Relaxed point defects in Zr6ON (R32)

Each is one defect in a periodic cell, named by the atoms that it adds and removes. Nearby atoms may have rearranged, and its site needn't be the most stable one. Unless it was free, the lattice is the bulk crystal's, which may come from another functional.

One interstitial Si atom (N8O8SiZr48), relaxed in r2SCAN with the lattice free:
65
Lattice="-5.6883 -9.8525 0 -5.6883 9.8525 0 0 -26.2733 -10.5062" pbc="T T T"
O -5.712 -32.841 -9.228
O -8.515 -27.892 -9.21
O -2.825 -27.845 -9.228
O -5.631 -22.991 -9.228
Si -8.515 -21.324 -9.19
Zr -4.648 -24.568 -7.883
Zr -4.781 -21.279 -7.887
Zr -1.86 -19.623 -7.873
Zr -10.421 -18.113 -7.887
Zr -4.681 -18.085 -7.873
Zr -7.64 -16.353 -7.883
Zr -1.939 -16.411 -7.873
Zr -4.655 -14.728 -7.887
Zr -7.569 -13.199 -7.883
Zr -7.419 -23.13 -7.796
Zr -7.499 -19.471 -7.796
Zr -4.939 -11.518 -7.796
N -5.646 -19.67 -6.575
N -8.515 -14.756 -6.569
N -2.828 -14.783 -6.575
N -5.694 -9.814 -6.575
Zr -6.658 -21.236 -5.259
Zr -3.818 -19.744 -5.258
Zr -9.503 -16.338 -5.275
Zr -3.806 -16.329 -5.258
Zr -6.65 -14.82 -5.275
Zr -9.392 -13.109 -5.275
Zr -3.679 -13.124 -5.259
Zr -3.832 -9.907 -5.26
Zr -6.544 -8.194 -5.258
Zr -6.499 -18.02 -5.24
Zr -6.696 -11.377 -5.24
Zr -6.662 -5.017 -5.24
N -5.671 -16.379 -3.941
N -8.531 -11.481 -3.941
N -2.827 -11.471 -3.947
N -5.654 -6.554 -3.941
Zr -4.755 -14.767 -2.674
Zr -7.546 -13.048 -2.651
Zr -4.663 -11.537 -2.664
Zr -1.965 -9.849 -2.664
Zr -4.717 -8.153 -2.674
Zr -1.832 -6.596 -2.651
Zr -4.79 -4.918 -2.651
Zr -7.54 -3.177 -2.664
Zr -4.697 -1.641 -2.674
Zr -7.659 -9.854 -2.638
Zr -10.386 -8.095 -2.638
Zr -7.5 -6.613 -2.638
O -5.642 -13.104 -1.337
O -8.515 -8.187 -1.328
O -2.833 -8.217 -1.337
O -5.693 -3.241 -1.337
Zr -3.922 -6.642 -0.128
Zr -3.785 -3.085 -0.128
Zr -6.461 4.87 -0.128
Zr -6.668 -8.153 -0.012
Zr -6.604 -4.873 -0.024
Zr -9.475 -3.21 -0.006
Zr -6.657 -1.655 -0.006
Zr -9.412 0.008 -0.006
Zr -3.72 0.048 -0.012
Zr -6.653 1.663 -0.024
Zr -3.78 3.247 -0.012
Zr -6.6 8.205 -0.024
